Relaxed structures: TiAl(101) on YAlO3(001) (orthorhombic perovskite structure)

The metal film is strained to fit the substrate, and the learned potential PET-MAD placed it. DFT then relaxed the substrate's upper half and the film's two nearest planes, with the rest of the film rigid.

The interface (40 Al, 48 O, 24 Ti and 16 Y atoms), relaxed in r2SCAN+rVV10:
128
Lattice="5.3105 0 0 0 14.7242 0 0 0 29.5818" pbc="T T F"
O 4.372 0.128 5.5
O 4.373 3.552 5.5
O 4.372 7.49 5.5
O 4.373 10.914 5.5
O 2.663 5.521 6.019
O 2.663 12.883 6.019
Y 0.112 1.84 6.329
Y 5.104 5.521 6.279
Y 0.112 9.202 6.329
Y 5.104 12.883 6.279
O 2.458 1.84 6.543
Al 2.821 3.731 6.464
Al 2.821 7.311 6.464
O 2.458 9.202 6.543
Al 2.821 11.093 6.464
Al 2.821 14.673 6.464
O 1.14 3.955 7.418
O 1.14 7.088 7.418
O 1.14 11.317 7.418
O 1.14 14.45 7.418
O 3.744 3.965 8.01
O 3.743 7.078 8.011
O 3.744 11.327 8.01
O 3.743 14.44 8.011
O 5.176 1.84 8.546
O 5.176 9.202 8.546
Y 2.369 5.521 8.914
Y 2.369 12.883 8.914
Al 0.015 -0.001 8.976
Y 2.899 1.84 9.026
Al 0.015 3.682 8.976
Al 0.015 7.361 8.976
Y 2.899 9.202 9.026
Al 0.015 11.044 8.976
O 0.138 5.521 9.398
O 0.138 12.883 9.398
O 1.557 0.323 10.051
O 1.557 3.358 10.051
O 1.557 7.685 10.051
O 1.557 10.72 10.051
O 4.224 0.313 10.526
O 4.228 3.38 10.526
O 4.225 7.669 10.537
O 4.221 10.72 10.536
O 2.795 5.523 11.14
O 2.778 12.879 11.153
Y 0.287 1.835 11.474
Y 0.278 9.206 11.508
Al 2.664 3.701 11.578
Y 5.04 5.522 11.593
Al 2.659 7.344 11.591
Al 2.657 11.046 11.585
Al 2.663 14.712 11.57
Y 5.061 12.881 11.684
O 2.568 1.86 11.938
O 2.559 9.179 11.983
O 1.091 4.005 12.578
O 1.078 7.04 12.591
O 1.084 11.244 12.604
O 1.099 14.52 12.589
O 3.753 3.996 13.181
O 3.744 7.031 13.2
O 3.707 11.355 13.171
O 3.714 14.408 13.156
O 5.124 1.841 13.704
O 5.121 9.195 13.768
Y 2.87 1.81 14.127
Al 0.077 3.653 14.053
Al 0.059 7.358 14.074
Al 0.026 11.072 14.126
Al 0.046 14.722 14.099
Y 2.847 9.216 14.197
O 0.221 12.9 14.342
Y 2.471 5.496 14.355
Y 2.471 12.886 14.359
O 0.109 5.49 14.661
O 1.569 3.349 15.056
O 1.543 7.598 15.108
O 1.495 0.398 15.299
O 1.483 10.733 15.334
Ti 0.051 5.524 16.694
Al 1.512 3.168 16.896
Al 1.516 7.939 16.943
Ti 2.804 0.469 17.013
Ti 0.198 0.555 16.991
Al 4.151 3.028 17.036
Ti 0.198 10.394 16.996
Al 4.183 12.842 17.007
Al 4.13 7.999 17.055
Ti 2.822 10.499 17.071
Ti 2.835 5.534 17.418
Al 1.51 12.891 17.386
Ti 2.826 2.177 19.333
Ti 0.194 7.011 19.327
Al 1.503 9.477 19.347
Ti 0.175 2.109 19.402
Al 1.48 4.571 19.442
Al 4.187 4.569 19.435
Al 4.172 9.488 19.378
Ti 0.167 11.914 19.446
Al 1.505 14.43 19.436
Al 4.158 14.392 19.36
Ti 2.847 7.05 19.483
Ti 2.84 11.932 19.502
Al 1.51 1.263 21.748
Al 4.165 1.263 21.748
Ti 0.182 3.717 21.748
Ti 2.838 3.717 21.748
Al 1.51 6.171 21.748
Al 4.165 6.171 21.748
Ti 0.182 8.625 21.748
Ti 2.838 8.625 21.748
Al 1.51 11.079 21.748
Al 4.165 11.079 21.748
Ti 0.182 13.533 21.748
Ti 2.838 13.533 21.748
Ti 0.182 0.397 24.056
Ti 2.838 0.397 24.056
Al 1.51 2.851 24.056
Al 4.165 2.851 24.056
Ti 0.182 5.305 24.056
Ti 2.838 5.305 24.056
Al 1.51 7.759 24.056
Al 4.165 7.759 24.056
Ti 0.182 10.213 24.056
Ti 2.838 10.213 24.056
Al 1.51 12.667 24.056
Al 4.165 12.667 24.056

The substrate's slab alone (16 Al, 48 O and 16 Y atoms), relaxed in r2SCAN+rVV10:
80
Lattice="5.3105 0 0 0 14.7242 0 0 0 29.5818" pbc="T T F"
O 4.372 0.128 5.5
O 4.373 3.552 5.5
O 4.372 7.49 5.5
O 4.373 10.914 5.5
O 2.663 5.521 6.019
O 2.663 12.883 6.019
Y 0.112 1.84 6.329
Y 5.104 5.521 6.279
Y 0.112 9.202 6.329
Y 5.104 12.883 6.279
O 2.458 1.84 6.543
Al 2.821 3.731 6.464
Al 2.821 7.311 6.464
O 2.458 9.202 6.543
Al 2.821 11.093 6.464
Al 2.821 14.673 6.464
O 1.14 3.955 7.418
O 1.14 7.088 7.418
O 1.14 11.317 7.418
O 1.14 14.45 7.418
O 3.744 3.965 8.01
O 3.743 7.078 8.011
O 3.744 11.327 8.01
O 3.743 14.44 8.011
O 5.176 1.84 8.546
O 5.176 9.202 8.546
Y 2.369 5.521 8.914
Y 2.369 12.883 8.914
Al 0.015 -0.001 8.976
Y 2.899 1.84 9.026
Al 0.015 3.682 8.976
Al 0.015 7.361 8.976
Y 2.899 9.202 9.026
Al 0.015 11.044 8.976
O 0.138 5.521 9.398
O 0.138 12.883 9.398
O 1.557 0.323 10.051
O 1.557 3.358 10.051
O 1.557 7.685 10.051
O 1.557 10.72 10.051
O 4.215 0.342 10.522
O 4.215 3.339 10.522
O 4.215 7.704 10.522
O 4.215 10.701 10.522
O 2.8 5.522 11.151
O 2.8 12.884 11.151
Y 0.246 1.84 11.54
Y 0.246 9.203 11.54
Al 2.671 0.001 11.582
Al 2.671 3.68 11.582
Y 5.026 5.522 11.642
Al 2.671 7.363 11.582
Al 2.671 11.042 11.582
Y 5.026 12.884 11.642
O 2.513 1.841 12.019
O 2.513 9.203 12.019
O 1.092 3.972 12.549
O 1.092 7.072 12.549
O 1.092 11.334 12.549
O 1.092 14.434 12.549
O 3.798 3.957 13.14
O 3.798 7.087 13.14
O 3.798 11.319 13.14
O 3.798 14.449 13.14
O 5.115 1.841 14.016
O 5.115 9.203 14.016
Al 0.168 3.734 14.095
Al 0.168 7.309 14.095
Al 0.168 11.096 14.095
Al 0.168 14.671 14.095
Y 2.77 1.841 14.232
Y 2.77 9.203 14.232
Y 2.453 5.522 14.279
Y 2.453 12.884 14.279
O 0.006 5.522 14.544
O 0.006 12.884 14.544
O 1.72 0.127 15.058
O 1.72 3.554 15.058
O 1.72 7.49 15.058
O 1.72 10.916 15.058

The strained film alone (24 Al and 24 Ti atoms), relaxed in r2SCAN+rVV10:
48
Lattice="5.3105 0 0 0 14.7242 0 0 0 29.5818" pbc="T T F"
Al 0.612 2.348 17.149
Al 3.268 2.348 17.149
Al 0.612 7.256 17.149
Al 3.268 7.256 17.149
Al 0.612 12.164 17.149
Al 3.268 12.164 17.149
Ti 1.94 4.792 17.322
Ti 4.595 4.792 17.322
Ti 1.94 9.7 17.322
Ti 4.595 9.7 17.322
Ti 1.94 14.608 17.322
Ti 4.595 14.608 17.322
Ti 1.94 1.461 19.615
Ti 4.595 1.461 19.615
Al 0.613 3.908 19.595
Al 3.268 3.908 19.595
Ti 1.94 6.369 19.615
Ti 4.595 6.369 19.615
Al 0.613 8.816 19.595
Al 3.268 8.816 19.595
Ti 1.94 11.277 19.615
Ti 4.595 11.277 19.615
Al 0.613 13.724 19.595
Al 3.268 13.724 19.595
Al 0.613 0.598 21.94
Al 3.268 0.598 21.94
Ti 1.94 3.052 21.94
Ti 4.596 3.052 21.94
Al 0.613 5.506 21.94
Al 3.268 5.506 21.94
Ti 1.94 7.96 21.94
Ti 4.596 7.96 21.94
Al 0.613 10.414 21.94
Al 3.268 10.414 21.94
Ti 1.94 12.868 21.94
Ti 4.596 12.868 21.94
Al 0.613 2.187 24.248
Al 3.268 2.187 24.248
Ti 1.94 4.641 24.248
Ti 4.596 4.641 24.248
Al 0.613 7.095 24.248
Al 3.268 7.095 24.248
Ti 1.94 9.549 24.248
Ti 4.596 9.549 24.248
Al 0.613 12.003 24.248
Al 3.268 12.003 24.248
Ti 1.94 14.457 24.248
Ti 4.596 14.457 24.248
